Relaxed structures from a DFT study of SiBr2I2 adsorbed on Si-terminated TiSi(210) (axes b < c < a)

They can include metastable forms and reference structures, such as a clean host or a free molecule. Learned potentials proposed many of the starting structures, and made any amorphous part.

A slab (Br2I2Si33Ti32), relaxed in rev-vdW-DF2 with the first 36 atoms held:
69
Lattice="10.9641 0 0 -4.5495 8.8918 0 0 0 25" pbc="T T F"
Si -0.157 1.901 6
Si 4.657 3.206 6
Si -2.432 6.347 6
Si 2.382 7.652 6
Ti 2.087 3.151 6.142
Ti 6.984 4.295 6.142
Ti -0.188 7.597 6.142
Ti 4.709 8.741 6.142
Ti 1.447 0.019 6.636
Ti 6.344 1.162 6.636
Ti -0.828 4.465 6.636
Ti 4.069 5.608 6.636
Si 3.774 1.107 6.778
Si 8.588 2.413 6.778
Si 1.499 5.553 6.778
Si 6.313 6.859 6.778
Si 8.401 0.67 8.426
Si 2.251 1.975 8.426
Si 6.126 5.116 8.426
Si -0.024 6.421 8.426
Ti -0.319 1.92 8.568
Ti 4.578 3.064 8.568
Ti -2.594 6.366 8.568
Ti 2.303 7.51 8.568
Ti 7.73 3.234 9.062
Ti 1.663 4.377 9.062
Ti 5.455 7.68 9.062
Ti -0.612 8.823 9.062
Si 6.182 1.181 9.204
Si -0.907 4.322 9.204
Si 3.907 5.627 9.204
Si -3.182 8.768 9.204
Si -0.155 0.744 10.852
Si 3.72 3.885 10.852
Si -2.43 5.19 10.852
Si 1.445 8.331 10.852
Ti 8.232 0.688 11.032
Ti 2.162 1.841 11.038
Ti 5.966 5.122 11.037
Ti -0.089 6.272 11.001
Ti 5.331 2.012 11.498
Ti -0.732 3.144 11.51
Ti 3.051 6.443 11.521
Ti -3.025 7.597 11.464
Si 5.362 7.561 11.637
Si -0.755 8.824 11.593
Si 7.645 3.11 11.678
Si 1.52 4.375 11.675
Ti -0.194 0.642 13.337
Si -1.033 7.147 13.293
Ti 3.612 3.897 13.354
Ti -2.488 5.071 13.352
Ti 1.268 8.326 13.397
Si 3.906 8.352 13.424
Si 6.193 3.906 13.523
Si 1.319 2.737 13.552
Ti 2.944 0.814 13.769
Ti 0.654 5.324 13.892
Ti 5.674 6.36 13.862
Ti 7.884 1.854 13.952
Si -3.148 7.661 14.137
Si 5.215 1.847 14.155
Si -0.92 3.202 14.181
Si 3.046 6.246 14.24
I 0.39 7.232 16.065
Br 5.75 6.541 16.494
Si 3.364 7.109 16.536
I 8.127 0.926 16.675
Br 2.976 6.31 18.64

A slab (Br2I2Si33Ti32), relaxed in rev-vdW-DF2 with the first 36 atoms held:
69
Lattice="10.9641 0 0 -4.5495 8.8918 0 0 0 25" pbc="T T F"
Si -0.157 1.901 6
Si 4.657 3.206 6
Si -2.432 6.347 6
Si 2.382 7.652 6
Ti 2.087 3.151 6.142
Ti 6.984 4.295 6.142
Ti -0.188 7.597 6.142
Ti 4.709 8.741 6.142
Ti 1.447 0.019 6.636
Ti 6.344 1.162 6.636
Ti -0.828 4.465 6.636
Ti 4.069 5.608 6.636
Si 3.774 1.107 6.778
Si 8.588 2.413 6.778
Si 1.499 5.553 6.778
Si 6.313 6.859 6.778
Si 8.401 0.67 8.426
Si 2.251 1.975 8.426
Si 6.126 5.116 8.426
Si -0.024 6.421 8.426
Ti -0.319 1.92 8.568
Ti 4.578 3.064 8.568
Ti -2.594 6.366 8.568
Ti 2.303 7.51 8.568
Ti 7.73 3.234 9.062
Ti 1.663 4.377 9.062
Ti 5.455 7.68 9.062
Ti -0.612 8.823 9.062
Si 6.182 1.181 9.204
Si -0.907 4.322 9.204
Si 3.907 5.627 9.204
Si -3.182 8.768 9.204
Si -0.155 0.744 10.852
Si 3.72 3.885 10.852
Si -2.43 5.19 10.852
Si 1.445 8.331 10.852
Ti 8.245 0.684 11.015
Ti 2.158 1.846 11.038
Ti 5.966 5.123 11.024
Ti -0.097 6.284 11.006
Ti 5.33 2.014 11.501
Ti -0.732 3.138 11.486
Ti 3.053 6.447 11.492
Ti -3.001 7.593 11.508
Si 7.647 3.116 11.644
Si -0.763 8.847 11.639
Si 1.512 4.373 11.691
Si 5.377 7.552 11.658
Ti -2.481 5.087 13.322
Ti 1.328 8.391 13.333
Ti -0.231 0.635 13.382
Ti 3.618 3.93 13.361
Si -0.947 7.184 13.37
Si 3.886 8.333 13.408
Si 6.209 3.922 13.479
Si 1.35 2.729 13.557
Ti 2.986 0.821 13.947
Ti 7.919 1.9 13.869
Ti 0.63 5.328 13.952
Ti 5.562 6.323 13.967
Si -0.907 3.289 14.067
Si 2.932 6.313 14.149
Si -3.192 7.612 14.148
Si 5.303 1.872 14.166
I 9.612 1.264 16.096
Br -0.205 5.992 16.446
Si -2.404 7.354 16.429
Br 3.087 0.776 16.559
I 5.614 6.006 16.641

A slab (Br2I2Si33Ti32), relaxed in rev-vdW-DF2 with the first 36 atoms held:
69
Lattice="10.9641 0 0 -4.5495 8.8918 0 0 0 25" pbc="T T F"
Si -0.157 1.901 6
Si 4.657 3.206 6
Si -2.432 6.347 6
Si 2.382 7.652 6
Ti 2.087 3.151 6.142
Ti 6.984 4.295 6.142
Ti -0.188 7.597 6.142
Ti 4.709 8.741 6.142
Ti 1.447 0.019 6.636
Ti 6.344 1.162 6.636
Ti -0.828 4.465 6.636
Ti 4.069 5.608 6.636
Si 3.774 1.107 6.778
Si 8.588 2.413 6.778
Si 1.499 5.553 6.778
Si 6.313 6.859 6.778
Si 8.401 0.67 8.426
Si 2.251 1.975 8.426
Si 6.126 5.116 8.426
Si -0.024 6.421 8.426
Ti -0.319 1.92 8.568
Ti 4.578 3.064 8.568
Ti -2.594 6.366 8.568
Ti 2.303 7.51 8.568
Ti 7.73 3.234 9.062
Ti 1.663 4.377 9.062
Ti 5.455 7.68 9.062
Ti -0.612 8.823 9.062
Si 6.182 1.181 9.204
Si -0.907 4.322 9.204
Si 3.907 5.627 9.204
Si -3.182 8.768 9.204
Si -0.155 0.744 10.852
Si 3.72 3.885 10.852
Si -2.43 5.19 10.852
Si 1.445 8.331 10.852
Ti 8.233 0.687 11.035
Ti 2.161 1.842 11.038
Ti 5.967 5.122 11.038
Ti -0.089 6.272 11.005
Ti 5.331 2.01 11.494
Ti -0.734 3.145 11.511
Ti 3.049 6.444 11.526
Ti -3.025 7.597 11.466
Si 5.361 7.562 11.636
Si -0.755 8.823 11.589
Si 7.644 3.108 11.677
Si 1.52 4.375 11.676
Ti -0.194 0.648 13.337
Si -1.046 7.155 13.293
Ti 3.614 3.888 13.351
Ti -2.488 5.068 13.351
Ti 1.272 8.318 13.397
Si 3.916 8.348 13.437
Si 6.194 3.897 13.522
Si 1.316 2.744 13.554
Ti 2.934 0.822 13.753
Ti 5.691 6.35 13.846
Ti 7.88 1.85 13.948
Ti 0.661 5.335 13.894
Si 5.208 1.837 14.147
Si -3.151 7.673 14.144
Si -0.92 3.203 14.187
Si 3.083 6.232 14.239
Br 0.478 7.189 15.843
Si 3.248 7.108 16.548
I 7.988 0.923 16.682
I 5.818 6.422 16.685
Br 2.601 6.371 18.607

A slab (Br2I2Si33Ti32), relaxed in rev-vdW-DF2 with the first 36 atoms held:
69
Lattice="10.9641 0 0 -4.5495 8.8918 0 0 0 25" pbc="T T F"
Si -0.157 1.901 6
Si 4.657 3.206 6
Si -2.432 6.347 6
Si 2.382 7.652 6
Ti 2.087 3.151 6.142
Ti 6.984 4.295 6.142
Ti -0.188 7.597 6.142
Ti 4.709 8.741 6.142
Ti 1.447 0.019 6.636
Ti 6.344 1.162 6.636
Ti -0.828 4.465 6.636
Ti 4.069 5.608 6.636
Si 3.774 1.107 6.778
Si 8.588 2.413 6.778
Si 1.499 5.553 6.778
Si 6.313 6.859 6.778
Si 8.401 0.67 8.426
Si 2.251 1.975 8.426
Si 6.126 5.116 8.426
Si -0.024 6.421 8.426
Ti -0.319 1.92 8.568
Ti 4.578 3.064 8.568
Ti -2.594 6.366 8.568
Ti 2.303 7.51 8.568
Ti 7.73 3.234 9.062
Ti 1.663 4.377 9.062
Ti 5.455 7.68 9.062
Ti -0.612 8.823 9.062
Si 6.182 1.181 9.204
Si -0.907 4.322 9.204
Si 3.907 5.627 9.204
Si -3.182 8.768 9.204
Si -0.155 0.744 10.852
Si 3.72 3.885 10.852
Si -2.43 5.19 10.852
Si 1.445 8.331 10.852
Ti 8.236 0.693 11.031
Ti 2.173 1.824 11.023
Ti 5.957 5.141 11.018
Ti -0.104 6.274 11.039
Ti 5.32 2.005 11.489
Ti -0.744 3.144 11.494
Ti 3.048 6.445 11.493
Ti -3.017 7.588 11.504
Si 7.629 3.131 11.611
Si 1.52 4.347 11.621
Si 5.366 7.57 11.664
Si -0.764 8.809 11.655
Ti 3.601 3.923 13.343
Ti -2.473 5.077 13.328
Ti 1.328 8.362 13.342
Ti -0.225 0.619 13.467
Si 1.317 2.72 13.492
Si 6.196 3.912 13.461
Si -0.954 7.173 13.515
Si 3.889 8.344 13.483
Ti 7.88 1.901 13.761
Ti 0.647 5.262 13.762
Ti 2.995 0.853 13.899
Ti 5.541 6.3 13.892
Si -0.938 3.228 14.125
Si 2.902 6.285 14.14
Si 5.3 1.856 14.15
Si -3.19 7.565 14.244
Br 10.465 0.818 16.267
Br 3.003 0.948 16.46
I 5.525 5.992 16.595
Si -3.347 8.065 16.651
I -2.844 7.6 19.087

A slab (Br2I2Si33Ti32), relaxed in rev-vdW-DF2 with the first 36 atoms held:
69
Lattice="10.9641 0 0 -4.5495 8.8918 0 0 0 25" pbc="T T F"
Si -0.157 1.901 6
Si 4.657 3.206 6
Si -2.432 6.347 6
Si 2.382 7.652 6
Ti 2.087 3.151 6.142
Ti 6.984 4.295 6.142
Ti -0.188 7.597 6.142
Ti 4.709 8.741 6.142
Ti 1.447 0.019 6.636
Ti 6.344 1.162 6.636
Ti -0.828 4.465 6.636
Ti 4.069 5.608 6.636
Si 3.774 1.107 6.778
Si 8.588 2.413 6.778
Si 1.499 5.553 6.778
Si 6.313 6.859 6.778
Si 8.401 0.67 8.426
Si 2.251 1.975 8.426
Si 6.126 5.116 8.426
Si -0.024 6.421 8.426
Ti -0.319 1.92 8.568
Ti 4.578 3.064 8.568
Ti -2.594 6.366 8.568
Ti 2.303 7.51 8.568
Ti 7.73 3.234 9.062
Ti 1.663 4.377 9.062
Ti 5.455 7.68 9.062
Ti -0.612 8.823 9.062
Si 6.182 1.181 9.204
Si -0.907 4.322 9.204
Si 3.907 5.627 9.204
Si -3.182 8.768 9.204
Si -0.155 0.744 10.852
Si 3.72 3.885 10.852
Si -2.43 5.19 10.852
Si 1.445 8.331 10.852
Ti 8.233 0.69 11.028
Ti 2.161 1.842 11.038
Ti 5.967 5.12 11.037
Ti -0.089 6.273 11
Ti 5.333 2.013 11.499
Ti -0.732 3.144 11.512
Ti 3.052 6.444 11.52
Ti -3.023 7.596 11.461
Si 5.365 7.559 11.633
Si -0.755 8.826 11.592
Si 7.646 3.108 11.685
Si 1.52 4.377 11.676
Ti -0.192 0.642 13.334
Si -1.033 7.147 13.288
Ti 3.612 3.909 13.357
Ti -2.485 5.07 13.354
Ti 1.264 8.33 13.393
Si 3.904 8.351 13.4
Si 6.195 3.91 13.53
Si 1.32 2.739 13.551
Ti 2.943 0.813 13.77
Ti 0.657 5.327 13.894
Ti 5.668 6.368 13.866
Ti 7.878 1.839 13.971
Si -3.146 7.658 14.133
Si 5.21 1.853 14.156
Si -0.921 3.194 14.187
Si 3.041 6.263 14.248
I 0.37 7.245 16.058
Br 8.079 0.857 16.496
Br 5.733 6.683 16.484
Si 3.341 7.262 16.525
I 2.981 6.708 18.963
